Relaxed point defects in Ga12SbP9As2 (P31m)

Each is one defect in a periodic cell, named by the atoms that it adds and removes. Nearby atoms may have rearranged, and its site needn't be the most stable one. Unless it was free, the lattice is the bulk crystal's, which may come from another functional.

One Sb vacancy (As6Ga36P27Sb2, charge -2, atomic moments summing to 0.5 μB), loosely relaxed in r2SCAN+rVV10:
71
Lattice="10.1138 5.8392 0 0 11.6785 0 0 0 12.8495" pbc="T T T"
Ga 0.02 3.884 0.047
Ga 6.807 3.939 0.035
Ga 6.79 7.785 0.023
Ga 0.021 7.828 0.052
Ga 0.266 11.735 0.431
P 6.786 3.935 2.423
Sb 3.272 5.792 2.382
P 6.708 7.747 2.407
P 10.03 9.534 2.429
P 3.345 9.718 2.359
Sb 6.732 11.664 2.406
P 3.278 13.52 2.368
P 10.045 13.792 2.439
Ga 1.82 11.519 2.8
Ga 8.95 7.276 3.132
Ga 2.101 3.668 3.218
Ga 5.686 5.822 3.227
Ga 2.121 7.924 3.212
Ga 9.163 11.656 3.246
Ga 5.513 9.57 3.26
Ga 5.505 13.752 3.253
Ga 9.083 16.034 3.254
P 2.136 11.681 5.423
P 2.214 3.872 5.598
P 5.613 5.851 5.619
P 2.216 7.809 5.598
P 8.982 7.752 5.573
P 5.588 9.717 5.625
P 9.008 11.686 5.628
P 5.586 13.655 5.627
P 8.969 15.608 5.638
Ga 3.303 9.794 6.309
Ga 3.306 13.573 6.311
Ga 6.736 3.917 6.409
Ga 3.349 5.845 6.382
Ga 6.765 7.784 6.384
Ga 10.083 9.697 6.368
Ga 6.732 11.686 6.381
Ga 10.095 13.663 6.387
Ga 10.102 5.851 6.481
P 3.366 5.837 8.797
As 6.786 7.775 8.837
As 10.101 9.714 8.828
As 3.368 9.751 8.774
P 6.757 11.673 8.809
As 3.379 13.616 8.778
As 10.097 13.662 8.848
P 0.036 11.687 8.874
As 6.793 15.585 8.862
Ga 2.267 3.919 9.641
Ga 2.273 7.758 9.639
Ga 5.646 9.758 9.634
Ga 5.657 13.594 9.645
Ga 5.571 5.844 9.657
Ga 2.236 11.686 9.701
Ga 8.963 11.683 9.681
Ga 9.052 7.721 9.778
Ga 9.063 15.665 9.805
P 2.26 3.891 12.006
P 5.655 5.855 12.02
P 2.259 7.817 12.005
P 5.672 9.718 12.003
P 2.356 11.696 12.036
P 5.682 13.681 12.016
P 9.044 11.697 12.053
P 9.076 7.733 12.157
P 9.096 15.689 12.202
Ga 3.386 5.854 12.675
Ga 6.77 11.694 12.691
Ga 3.437 9.725 12.831
Ga 3.435 13.652 12.835

One Sb vacancy (As6Ga36P27Sb2, charge -4, atomic moments summing to 0.6 μB), loosely relaxed in r2SCAN+rVV10:
71
Lattice="10.1138 5.8392 0 0 11.6785 0 0 0 12.8495" pbc="T T T"
Ga 6.791 3.923 0.049
Ga 6.777 7.802 0.029
Ga 10.112 9.736 0.037
Ga 3.376 9.771 0.019
Ga 3.387 13.629 0.03
Ga 10.108 13.684 0.05
Ga 0.079 0.09 0.55
Sb 3.336 5.803 2.403
P 6.809 7.746 2.411
P 10.045 9.568 2.412
P 3.304 9.78 2.4
Sb 6.744 11.663 2.422
P 3.271 13.49 2.405
P 10.059 13.75 2.434
P 6.857 15.595 2.431
Ga 1.612 11.501 2.942
Ga 9.152 7.179 2.971
Ga 2.123 3.675 3.196
Ga 5.776 5.822 3.204
Ga 2.14 7.931 3.197
Ga 5.504 9.534 3.202
Ga 9.209 11.65 3.211
Ga 5.496 13.782 3.212
Ga 9.283 16.064 3.187
P 9.01 7.735 5.53
P 2.182 11.682 5.519
P 2.227 3.869 5.597
P 5.642 5.846 5.604
P 2.229 7.813 5.601
P 5.596 9.707 5.594
P 9.02 11.677 5.61
P 5.592 13.651 5.608
P 8.995 15.599 5.609
Ga 10.083 9.676 6.348
Ga 3.329 9.792 6.349
Ga 3.329 13.577 6.347
Ga 3.367 5.845 6.363
Ga 6.801 7.789 6.353
Ga 6.738 11.677 6.355
Ga 10.096 13.661 6.376
Ga 6.766 15.577 6.376
Ga 10.113 5.846 6.489
P 3.369 5.838 8.795
As 6.77 7.782 8.814
As 10.108 9.721 8.81
As 3.361 9.751 8.809
P 6.748 11.677 8.8
As 3.376 13.617 8.808
As 10.101 13.653 8.835
As 6.774 15.574 8.834
P 0.01 0.01 8.882
Ga 2.267 3.925 9.653
Ga 5.577 5.842 9.657
Ga 2.271 7.752 9.657
Ga 5.64 9.762 9.653
Ga 2.207 11.689 9.745
Ga 8.956 11.682 9.675
Ga 5.65 13.592 9.672
Ga 9.026 7.747 9.759
Ga 9.033 15.644 9.787
P 2.251 3.898 12.015
P 5.648 5.856 12.02
P 2.244 7.824 12.02
P 5.624 9.727 12.02
P 9.024 11.709 12.043
P 5.64 13.67 12.04
P 9.033 7.777 12.098
P 2.24 11.714 12.082
P 9.047 15.675 12.151
Ga 3.38 5.862 12.691
Ga 6.753 11.691 12.707

One Ga vacancy (As6Ga35P27Sb3, charge -3), relaxed in r2SCAN+rVV10:
71
Lattice="10.1138 5.8392 0 0 11.6785 0 0 0 12.8495" pbc="T T T"
Sb 10.105 17.498 1.941
Sb 3.374 5.847 2.401
P 6.791 7.784 2.385
P 10.087 9.711 2.387
P 3.345 9.773 2.384
Sb 6.735 11.664 2.402
P 3.368 13.602 2.39
P 10.096 13.636 2.39
P 6.757 15.56 2.393
Ga 2.151 3.735 3.222
Ga 5.816 5.841 3.229
Ga 9.004 7.779 3.218
Ga 2.148 7.958 3.227
Ga 5.516 9.554 3.238
Ga 2.241 11.692 3.217
Ga 8.979 15.556 3.217
Ga 9.172 11.672 3.254
Ga 5.522 13.776 3.257
P 2.239 3.886 5.606
P 5.648 5.843 5.612
P 2.228 7.817 5.613
P 8.992 7.791 5.613
P 5.604 9.713 5.617
P 2.246 11.688 5.611
P 9.011 11.677 5.627
P 5.599 13.645 5.628
P 8.987 15.572 5.612
Ga 3.353 1.947 6.409
Ga 0.002 3.882 6.409
Ga 3.374 5.855 6.398
Ga 6.759 7.789 6.41
Ga 3.359 9.753 6.409
Ga 6.737 11.677 6.407
Ga 10.102 13.641 6.409
Ga 6.754 15.575 6.407
Ga 10.111 5.841 6.463
As 3.35 1.937 8.839
As 0.004 3.865 8.839
P 3.375 5.852 8.817
As 6.767 7.777 8.844
As 3.357 9.752 8.843
P 6.739 11.67 8.819
As 10.094 13.636 8.839
As 6.762 15.562 8.837
P 10.11 17.51 8.857
Ga 2.276 3.94 9.685
Ga 5.582 5.833 9.681
Ga 2.26 7.756 9.683
Ga 5.635 9.754 9.682
Ga 8.952 11.665 9.672
Ga 5.631 13.585 9.67
Ga 9.026 7.733 9.801
Ga 2.187 11.684 9.797
Ga 9.01 15.609 9.795
P 2.244 3.895 12.045
P 5.66 5.844 12.04
P 2.223 7.833 12.042
P 5.601 9.705 12.04
P 9.008 11.67 12.032
P 5.6 13.639 12.03
P 9.095 7.662 12.122
P 2.092 11.718 12.118
P 9.033 15.665 12.114
Ga 3.381 5.87 12.671
Ga 6.735 11.67 12.668
Ga 6.857 7.808 12.8
Ga 10.059 9.67 12.8
Ga 3.328 9.851 12.8
Ga 3.344 13.555 12.803
Ga 10.041 13.685 12.805
Ga 6.818 15.541 12.808

One Ga vacancy (As6Ga35P27Sb3, charge -2, atomic moments summing to 0.5 μB), relaxed in r2SCAN+rVV10:
71
Lattice="10.1138 5.8392 0 0 11.6785 0 0 0 12.8495" pbc="T T T"
Sb 0.003 0.046 1.92
P 3.389 1.956 2.392
P 6.734 3.901 2.365
Sb 3.373 5.853 2.399
P 0.004 7.797 2.365
P 6.763 7.795 2.398
P 10.104 9.749 2.401
P 3.36 9.759 2.391
Sb 6.739 11.675 2.397
Ga 8.948 15.521 3.133
Ga 5.804 5.849 3.249
Ga 8.974 7.845 3.199
Ga 2.155 7.957 3.245
Ga 2.303 11.706 3.18
Ga 2.161 3.75 3.254
Ga 5.523 9.579 3.266
Ga 9.164 11.695 3.266
Ga 5.538 13.782 3.265
P 8.996 15.593 5.549
P 2.24 3.887 5.63
P 5.645 5.849 5.624
P 2.233 7.82 5.62
P 8.998 7.788 5.594
P 5.608 9.715 5.636
P 2.238 11.693 5.58
P 9.014 11.679 5.634
P 5.604 13.646 5.631
Ga 0.002 0.006 6.444
Ga 3.353 1.942 6.411
Ga 0 3.876 6.418
Ga 3.373 5.855 6.408
Ga 6.769 7.787 6.417
Ga 3.355 9.761 6.406
Ga 6.741 11.681 6.411
Ga 10.102 13.652 6.384
Ga 6.764 15.58 6.388
P 3.368 5.842 8.816
As 3.353 9.756 8.848
P 6.735 11.667 8.816
As 10.09 13.626 8.82
As 6.757 15.557 8.824
As 6.783 7.773 8.863
As 10.101 9.672 8.863
As 3.331 13.59 8.852
P 10.105 17.476 8.854
Ga 2.27 3.93 9.68
Ga 5.576 5.831 9.667
Ga 2.257 7.752 9.664
Ga 5.635 9.753 9.674
Ga 8.946 11.653 9.657
Ga 5.622 13.578 9.657
Ga 9.043 7.672 9.839
Ga 2.157 11.666 9.828
Ga 8.997 15.58 9.788
P 2.246 3.885 12.042
P 5.647 5.838 12.029
P 2.225 7.829 12.026
P 5.61 9.709 12.034
P 9.008 11.657 12.018
P 5.597 13.634 12.018
P 9.026 15.651 12.11
P 9.07 7.671 12.212
P 2.116 11.695 12.182
Ga 3.374 5.866 12.669
Ga 6.741 11.676 12.666
Ga 6.807 7.799 12.829
Ga 10.084 9.693 12.833
Ga 3.353 9.813 12.818
Ga 3.359 13.568 12.82
Ga 10.051 13.669 12.782
Ga 6.803 15.539 12.782

One interstitial P atom (As6Ga36P28Sb3, charge +1), loosely relaxed in r2SCAN+rVV10:
73
Lattice="10.1138 5.8392 0 0 11.6785 0 0 0 12.8495" pbc="T T T"
P 6.883 7.685 2.284
P 3.206 9.731 2.282
P 0.054 3.906 2.395
P 6.789 3.925 2.368
Sb 3.405 5.886 2.41
Sb 0.07 11.695 2.415
P 3.421 13.643 2.399
P 10.048 13.614 2.378
Sb 6.729 11.623 2.579
Ga 5.296 9.146 3.019
Ga 2.217 3.772 3.274
Ga 5.832 5.832 3.27
Ga 2.072 7.92 3.258
Ga 8.98 7.958 3.272
Ga 2.509 11.709 3.307
Ga 9.205 11.657 3.296
Ga 5.569 13.87 3.279
Ga 8.933 15.459 3.275
P 5.44 11.155 4.8
P 5.239 9.09 5.357
P 2.247 3.887 5.632
P 5.643 5.906 5.622
P 2.099 7.761 5.617
P 9.026 7.849 5.618
P 2.307 11.693 5.645
P 9.067 11.716 5.635
P 5.62 13.92 5.643
P 8.99 15.602 5.631
Ga 0.032 0.025 6.391
Ga 3.406 1.987 6.42
Ga 0.023 3.928 6.431
Ga 6.78 4.067 6.438
Ga 3.358 5.863 6.383
Ga 6.836 7.758 6.415
Ga 3.186 9.64 6.408
Ga 6.894 12.046 6.402
Ga 10.053 13.655 6.442
As 3.37 1.971 8.84
P 3.364 5.85 8.788
P 10.11 5.851 8.793
As 6.755 7.804 8.825
As 3.342 9.726 8.818
P 6.712 11.7 8.774
As -0.001 3.929 8.85
As 6.745 3.915 8.852
As 10.07 13.635 8.859
Ga 5.556 5.857 9.641
Ga 2.242 7.73 9.643
Ga 9.04 7.76 9.643
Ga 5.621 9.781 9.614
Ga 2.186 11.702 9.638
Ga 2.272 3.958 9.67
Ga 8.889 11.689 9.693
Ga 5.641 13.595 9.678
Ga 9.012 15.645 9.676
P 2.24 3.905 12.034
P 5.617 5.837 11.997
P 2.184 7.777 11.997
P 9.005 7.811 11.997
P 5.563 9.694 12.002
P 2.249 11.709 11.994
P 8.982 15.584 12.029
P 8.933 11.67 12.084
P 5.606 13.641 12.061
Ga 0.002 0.019 12.701
Ga 3.366 5.863 12.699
Ga 3.288 9.726 12.75
Ga 6.648 11.638 12.72
Ga 3.359 1.965 12.848
Ga 0.002 3.903 12.847
Ga 6.75 3.916 12.832
Ga 6.766 7.76 12.751
Ga 10.065 13.631 12.84

One interstitial P atom (As6Ga36P28Sb3, charge +3), loosely relaxed in r2SCAN+rVV10:
73
Lattice="10.1138 5.8392 0 0 11.6785 0 0 0 12.8495" pbc="T T T"
P 4.417 11.628 1.753
P 3.363 9.707 2.324
P -0.001 3.864 2.382
P 6.771 3.954 2.378
Sb 3.426 5.816 2.384
Sb 10.043 5.848 2.356
P 6.779 7.773 2.364
Sb 6.852 11.742 2.443
P 3.438 13.591 2.353
P 10.094 13.631 2.386
Ga 5.821 5.862 3.314
Ga 8.898 7.943 3.323
Ga 5.557 9.479 3.328
Ga 5.592 13.91 3.339
Ga 8.902 15.424 3.313
Ga 2.123 3.809 3.356
Ga 2.089 7.78 3.374
Ga 2.226 11.63 3.406
Ga 9.397 11.657 3.405
P 5.645 5.853 5.646
P 5.607 9.73 5.649
P 8.978 15.558 5.647
P 2.227 3.876 5.676
P 2.226 7.799 5.686
P 8.979 7.813 5.652
P 2.269 11.68 5.708
P 9.029 11.68 5.687
P 5.612 13.66 5.659
Ga 3.382 1.961 6.428
Ga 6.751 3.918 6.425
Ga 3.39 5.839 6.424
Ga 10.085 5.843 6.424
Ga 6.749 7.789 6.422
Ga 3.376 9.725 6.432
Ga 6.741 11.695 6.413
Ga 10.103 13.649 6.448
Ga 10.106 9.718 6.455
As 6.744 3.898 8.839
P 3.378 5.825 8.811
P 10.099 5.833 8.816
As 6.741 7.79 8.839
As 3.372 9.716 8.848
P 6.737 11.675 8.811
As 3.372 13.621 8.842
As 10.11 9.729 8.858
As 10.107 13.627 8.854
Ga 2.27 3.933 9.646
Ga 5.57 5.844 9.65
Ga 2.269 7.715 9.639
Ga 2.186 11.672 9.627
Ga 8.934 11.68 9.647
Ga 5.65 13.587 9.642
Ga 9.013 7.74 9.655
Ga 5.645 9.774 9.654
Ga 9.008 15.609 9.662
P 2.22 3.912 12.013
P 5.637 5.843 12.012
P 2.213 7.745 12.004
P 8.986 7.804 12.016
P 5.618 9.715 12.033
P 2.249 11.676 12.004
P 9.01 11.675 12.02
P 5.627 13.655 12.017
P 8.984 15.557 12.024
Ga 10.105 5.841 12.645
Ga 3.358 1.985 12.716
Ga 3.388 5.833 12.669
Ga 3.333 9.676 12.695
Ga 6.754 11.689 12.654
Ga 6.75 3.915 12.824
Ga 6.754 7.775 12.812
Ga 10.105 9.731 12.821
Ga 10.102 13.619 12.819

One interstitial P atom (As6Ga36P28Sb3, charge -1), loosely relaxed in r2SCAN+rVV10:
73
Lattice="10.1138 5.8392 0 0 11.6785 0 0 0 12.8495" pbc="T T T"
Ga 0.014 7.766 0.007
Ga 6.749 7.789 0.007
Ga 3.376 9.721 0.045
Ga 10.111 9.717 0.048
P 6.899 4.119 2.189
P 3.442 13.651 2.318
P 0.011 3.886 2.438
P 0.027 7.773 2.403
P 6.775 7.842 2.395
P 3.392 9.733 2.445
Sb 3.394 5.814 2.451
Sb 0.152 11.694 2.464
Sb 6.715 11.767 2.481
Ga 5.65 14.073 2.983
Ga 8.974 15.461 3.23
Ga 2.194 3.696 3.298
Ga 5.831 5.901 3.265
Ga 2.177 7.92 3.285
Ga 8.925 7.897 3.279
Ga 5.562 9.61 3.313
Ga 9.154 11.669 3.279
Ga 2.609 11.727 3.381
P 5.272 14.641 5.138
P 4.994 12.555 5.48
P 5.662 5.885 5.626
P 2.204 7.674 5.637
P 8.931 7.764 5.645
P 8.952 11.62 5.644
P 8.978 15.475 5.599
P 2.218 3.705 5.669
P 5.556 9.58 5.665
P 2.032 11.483 5.672
Ga 6.832 3.973 6.38
Ga 3.382 5.699 6.367
Ga 6.716 7.76 6.421
Ga 3.305 9.619 6.41
Ga 10.093 9.68 6.399
Ga 10.085 13.541 6.405
Ga 9.969 17.429 6.408
Ga 6.717 11.483 6.509
Ga 3.119 13.332 6.564
P 3.353 5.782 8.798
As 6.731 7.748 8.847
As 3.366 9.677 8.843
As 10.09 9.679 8.839
As 10.104 13.569 8.836
As 6.734 15.52 8.798
P 10.08 17.481 8.817
P 6.757 11.603 8.883
As 3.319 13.575 8.928
Ga 5.55 5.799 9.633
Ga 5.637 13.526 9.634
Ga 9.012 15.569 9.64
Ga 2.233 3.909 9.692
Ga 2.269 7.694 9.677
Ga 8.996 7.7 9.699
Ga 5.627 9.72 9.71
Ga 2.165 11.602 9.692
Ga 8.95 11.625 9.709
P 2.227 3.875 12.046
P 5.619 5.866 11.981
P 2.257 7.775 12.05
P 2.252 11.64 12.04
P 5.631 13.651 12.001
P 9.033 15.544 11.986
P 8.991 7.78 12.055
P 5.616 9.729 12.069
P 9.009 11.66 12.065
Ga 6.792 3.954 12.713
Ga 3.379 5.813 12.731
Ga 0.001 11.662 12.754
Ga 6.748 11.696 12.755
Ga 3.366 13.604 12.804

One interstitial P atom (As6Ga36P28Sb3, charge -3), loosely relaxed in r2SCAN+rVV10:
73
Lattice="10.1138 5.8392 0 0 11.6785 0 0 0 12.8495" pbc="T T T"
Ga 6.803 4.107 0.138
Ga 6.807 7.589 0.12
P 10.111 9.724 2.349
Sb 6.705 11.678 2.285
P 10.101 13.625 2.35
Sb 3.425 5.842 2.379
P 3.359 9.703 2.404
Sb 0.026 11.688 2.395
P 3.398 13.629 2.383
P 6.796 3.955 2.505
P 6.797 7.727 2.489
Ga 2.173 3.761 3.212
Ga 2.144 7.897 3.236
Ga 5.548 9.568 3.221
Ga 9.14 11.67 3.17
Ga 5.569 13.785 3.226
Ga 8.95 7.928 3.313
Ga 2.443 11.676 3.256
Ga 8.962 15.439 3.31
Ga 5.807 5.844 3.388
P 9.07 11.693 5.522
P 2.243 3.889 5.578
P 2.239 7.799 5.597
P 5.63 9.716 5.578
P 2.29 11.687 5.619
P 5.643 13.654 5.578
P 5.642 5.851 5.709
P 9.003 7.812 5.664
P 9.011 15.569 5.657
Ga 6.825 11.678 6.313
Ga 3.396 1.973 6.353
Ga 0.016 3.916 6.401
Ga 3.359 5.841 6.416
Ga 0.013 7.786 6.404
Ga 6.755 7.819 6.445
Ga 3.391 9.722 6.369
Ga 0.033 11.688 6.445
Ga 6.762 15.566 6.428
P 6.739 11.672 8.644
As 3.375 1.999 8.755
P 3.369 5.822 8.821
As 3.333 9.654 8.779
As 10.093 9.745 8.831
P 0.028 11.678 8.842
As 10.068 13.614 8.831
As 6.74 15.549 8.849
As 6.706 7.85 8.861
Ga 2.253 3.926 9.647
Ga 2.22 7.709 9.639
Ga 2.292 11.681 9.649
Ga 8.85 11.678 9.617
Ga 5.6 5.851 9.654
Ga 8.989 7.732 9.668
Ga 8.999 15.634 9.683
Ga 5.568 9.858 9.801
Ga 5.621 13.542 9.764
P 4.821 11.731 10.996
P 2.212 3.872 12.01
P 5.606 5.842 12.008
P 9.008 7.728 12.042
P 2.18 7.773 12.008
P 2.407 11.664 12.022
P 8.9 11.676 11.989
P 8.989 15.61 12.051
P 5.731 9.389 12.193
P 5.76 13.988 12.181
Ga 6.568 11.674 12.524
Ga 3.352 5.831 12.652
Ga 0.137 11.642 12.663
Ga 3.463 9.633 12.836
Ga 10.057 9.726 12.783
Ga 10.043 13.611 12.784
Ga 3.503 13.67 12.804

One interstitial P atom (As6Ga36P28Sb3, charge +2, atomic moments summing to 0.5 μB), loosely relaxed in r2SCAN+rVV10:
73
Lattice="10.1138 5.8392 0 0 11.6785 0 0 0 12.8495" pbc="T T T"
P 4.41 11.67 1.783
P 3.395 13.614 2.344
P 6.755 3.907 2.383
Sb 3.413 5.818 2.383
Sb 10.035 5.841 2.369
P 0.017 7.814 2.379
P 6.76 7.75 2.385
P 3.381 9.726 2.37
P 10.113 9.71 2.38
Sb 6.902 11.688 2.456
Ga 2.122 3.819 3.346
Ga 5.813 5.828 3.302
Ga 2.119 7.819 3.343
Ga 8.892 7.942 3.306
Ga 5.596 9.516 3.329
Ga 5.585 13.833 3.322
Ga 8.892 15.414 3.3
Ga 2.233 11.643 3.382
Ga 9.4 11.692 3.359
P 5.646 5.842 5.64
P 8.975 7.812 5.643
P 8.975 15.553 5.64
P 2.228 3.877 5.672
P 2.23 7.799 5.668
P 5.611 9.713 5.661
P 2.262 11.68 5.696
P 9.033 11.683 5.66
P 5.606 13.648 5.655
Ga 3.378 1.956 6.427
Ga 6.745 3.904 6.422
Ga 3.387 5.841 6.417
Ga 10.086 5.843 6.419
Ga 6.747 7.781 6.426
Ga 3.376 9.724 6.426
Ga 10.104 9.724 6.438
Ga 6.745 11.682 6.409
Ga 10.108 13.643 6.436
As 3.368 1.943 8.845
P 3.377 5.829 8.807
P 10.093 5.833 8.815
As 6.739 7.782 8.844
As 3.373 9.722 8.846
As 10.109 9.728 8.846
P 6.743 11.671 8.813
As 10.11 13.629 8.845
As 6.739 15.567 8.84
Ga 2.266 3.94 9.645
Ga 2.272 7.724 9.643
Ga 2.179 11.671 9.633
Ga 8.941 11.68 9.649
Ga 5.569 5.835 9.657
Ga 9.01 7.743 9.662
Ga 5.646 9.77 9.666
Ga 5.648 13.576 9.656
Ga 9.005 15.608 9.663
P 2.221 3.92 12.004
P 5.638 5.841 12.02
P 2.225 7.768 12.005
P 8.98 7.812 12.023
P 5.619 9.719 12.042
P 2.242 11.682 12.003
P 9.009 11.686 12.013
P 5.622 13.646 12.028
P 8.982 15.56 12.025
Ga 3.347 1.988 12.735
Ga 3.381 5.842 12.668
Ga 10.102 5.848 12.655
Ga 3.342 9.703 12.749
Ga 6.761 11.685 12.685
Ga 6.746 3.904 12.83
Ga 6.746 7.778 12.833
Ga 10.107 9.745 12.818
Ga 10.113 13.623 12.815

One interstitial As atom (As7Ga36P27Sb3, charge +1), loosely relaxed in r2SCAN+rVV10:
73
Lattice="10.1138 5.8392 0 0 11.6785 0 0 0 12.8495" pbc="T T T"
Ga 3.357 1.967 0.014
Ga 10.112 9.745 0.017
Ga 10.064 13.63 0.01
P 6.892 7.678 2.298
P 3.218 9.731 2.304
P 0.049 3.911 2.415
P 6.792 3.929 2.382
Sb 3.403 5.884 2.438
Sb 0.074 11.69 2.446
P 3.421 13.644 2.415
P 10.048 13.61 2.4
Sb 6.738 11.631 2.566
Ga 5.334 9.173 3.013
Ga 2.212 3.77 3.288
Ga 5.83 5.833 3.287
Ga 2.076 7.922 3.272
Ga 8.985 7.956 3.289
Ga 2.512 11.709 3.328
Ga 9.198 11.658 3.327
Ga 5.574 13.875 3.288
Ga 8.933 15.455 3.295
As 5.336 11.175 4.858
P 5.189 8.95 5.351
P 2.236 3.896 5.646
P 5.643 5.892 5.64
P 2.08 7.747 5.63
P 9.026 7.847 5.637
P 2.302 11.695 5.669
P 9.057 11.71 5.666
P 5.618 13.926 5.662
P 8.987 15.601 5.653
Ga 0.023 0.024 6.42
Ga 3.398 2.004 6.439
Ga 3.357 5.861 6.405
Ga 6.842 7.749 6.446
Ga 3.168 9.622 6.428
Ga 0.019 3.926 6.461
Ga 6.782 4.063 6.468
Ga 6.9 12.053 6.471
Ga 10.043 13.65 6.467
P 3.361 5.852 8.811
P 10.105 5.854 8.819
As 3.342 9.726 8.832
P 6.715 11.712 8.824
As 3.367 1.977 8.859
As 0.001 3.928 8.878
As 6.748 3.918 8.88
As 6.754 7.809 8.85
As 10.069 13.641 8.882
Ga 5.619 9.786 9.634
Ga 2.186 11.704 9.648
Ga 2.272 3.961 9.701
Ga 5.553 5.86 9.658
Ga 2.239 7.732 9.664
Ga 9.037 7.762 9.671
Ga 8.899 11.693 9.718
Ga 5.633 13.608 9.705
Ga 9.012 15.646 9.707
P 5.614 5.842 12.013
P 2.183 7.78 12.018
P 9.005 7.811 12.023
P 5.559 9.696 12.021
P 2.248 11.71 12.005
P 2.239 3.911 12.063
P 8.933 11.672 12.101
P 5.604 13.646 12.081
P 8.985 15.588 12.058
Ga 0.007 0.022 12.73
Ga 3.366 5.87 12.726
Ga 6.647 11.643 12.733
Ga 6.748 3.921 12.847
Ga 6.766 7.762 12.769
Ga 3.283 9.729 12.774

One interstitial As atom (As7Ga36P27Sb3, charge +3), loosely relaxed in r2SCAN+rVV10:
73
Lattice="10.1138 5.8392 0 0 11.6785 0 0 0 12.8495" pbc="T T T"
As 4.523 11.681 1.309
P 3.4 9.744 2.341
P 6.763 3.917 2.387
Sb 3.421 5.841 2.388
Sb 10.072 5.851 2.39
P 0.023 7.824 2.37
P 6.768 7.754 2.385
P 10.105 9.704 2.366
P 3.406 13.625 2.362
Sb 6.876 11.698 2.478
Ga 2.123 3.823 3.316
Ga 5.822 5.835 3.311
Ga 2.137 7.849 3.332
Ga 8.892 7.935 3.312
Ga 5.588 9.513 3.322
Ga 9.436 11.689 3.348
Ga 5.574 13.859 3.33
Ga 8.901 15.432 3.299
Ga 2.307 11.67 3.352
P 2.229 3.867 5.649
P 5.647 5.84 5.646
P 8.967 7.809 5.645
P 9.02 11.682 5.638
P 8.967 15.556 5.639
P 2.228 7.809 5.655
P 5.601 9.713 5.654
P 2.253 11.678 5.676
P 5.6 13.646 5.656
Ga 6.739 3.896 6.424
Ga 3.387 5.837 6.389
Ga 10.082 5.841 6.413
Ga 6.738 7.786 6.427
Ga 3.367 9.737 6.417
Ga 10.103 9.72 6.413
Ga 6.728 11.68 6.394
Ga 3.367 13.62 6.414
Ga 10.101 13.647 6.413
As 3.359 1.941 8.835
P 3.373 5.828 8.781
P 10.083 5.831 8.812
As 3.366 9.726 8.838
As 10.101 9.726 8.823
P 6.742 11.666 8.803
As 10.101 13.631 8.823
As 6.73 15.56 8.849
As 6.734 7.778 8.851
Ga 2.26 3.943 9.605
Ga 5.557 5.832 9.649
Ga 2.265 7.719 9.598
Ga 5.638 9.774 9.643
Ga 2.172 11.673 9.616
Ga 8.945 11.679 9.614
Ga 5.633 13.559 9.638
Ga 9.008 7.742 9.652
Ga 8.998 15.605 9.657
P 2.202 3.951 11.973
P 5.632 5.833 12.01
P 2.206 7.731 11.964
P 8.979 7.805 12.013
P 5.615 9.71 12.043
P 2.223 11.678 12.001
P 9.065 11.68 11.986
P 5.609 13.634 12.043
P 8.974 15.554 12.019
Ga 6.86 11.674 12.638
Ga 3.284 2.047 12.709
Ga 3.39 5.841 12.679
Ga 10.078 5.839 12.686
Ga 3.289 9.634 12.703
Ga 6.747 3.908 12.847
Ga 0 7.8 12.817
Ga 6.752 7.758 12.843
Ga 10.104 9.72 12.819

One interstitial As atom (As7Ga36P27Sb3, charge -1), loosely relaxed in r2SCAN+rVV10:
73
Lattice="10.1138 5.8392 0 0 11.6785 0 0 0 12.8495" pbc="T T T"
Ga 0.019 7.766 0.012
Ga 6.748 7.787 0.008
Ga 3.379 9.722 0.045
Ga 10.112 9.714 0.05
P 6.893 4.121 2.183
P 3.43 13.645 2.314
P 0.006 3.885 2.439
P 0.032 7.772 2.408
P 6.773 7.843 2.394
P 3.395 9.735 2.445
Sb 3.39 5.816 2.456
Sb 0.135 11.686 2.458
Sb 6.712 11.78 2.481
Ga 5.631 14.085 2.989
Ga 8.962 15.451 3.227
Ga 2.189 3.693 3.293
Ga 5.828 5.903 3.265
Ga 2.182 7.927 3.292
Ga 8.923 7.895 3.279
Ga 5.568 9.616 3.316
Ga 9.152 11.669 3.28
Ga 2.58 11.719 3.37
P 5.218 3.035 5.13
As 4.986 12.481 5.435
P 5.657 5.888 5.623
P 2.213 7.685 5.642
P 8.932 7.759 5.644
P 8.984 11.615 5.646
P 8.971 15.46 5.595
P 2.207 3.716 5.664
P 5.574 9.584 5.671
P 2.018 11.488 5.673
Ga 6.826 3.966 6.369
Ga 3.378 5.705 6.366
Ga 6.719 7.754 6.423
Ga 3.314 9.632 6.41
Ga 10.096 9.671 6.398
Ga 10.099 13.54 6.411
Ga 9.956 17.418 6.406
Ga 6.786 11.471 6.546
Ga 3.08 13.362 6.571
P 3.355 5.787 8.796
As 6.735 7.744 8.848
As 3.374 9.682 8.841
As 10.094 9.675 8.837
As 10.11 13.568 8.84
As 6.737 15.516 8.79
P 10.081 17.479 8.815
P 6.771 11.597 8.903
As 3.321 13.578 8.934
Ga 5.552 5.795 9.627
Ga 5.641 13.527 9.634
Ga 9.013 15.567 9.637
Ga 2.236 3.915 9.691
Ga 2.275 7.701 9.677
Ga 9 7.698 9.699
Ga 5.633 9.714 9.715
Ga 2.165 11.602 9.69
Ga 8.965 11.622 9.718
P 2.226 3.878 12.044
P 5.616 5.865 11.977
P 2.251 11.642 12.04
P 5.631 13.648 12.002
P 9.035 15.54 11.983
P 2.261 7.777 12.05
P 8.991 7.779 12.055
P 5.62 9.729 12.072
P 9.017 11.66 12.071
Ga 6.791 3.953 12.707
Ga 3.379 5.814 12.735
Ga -0.001 11.659 12.75
Ga 6.754 11.696 12.757
Ga 3.363 13.607 12.799
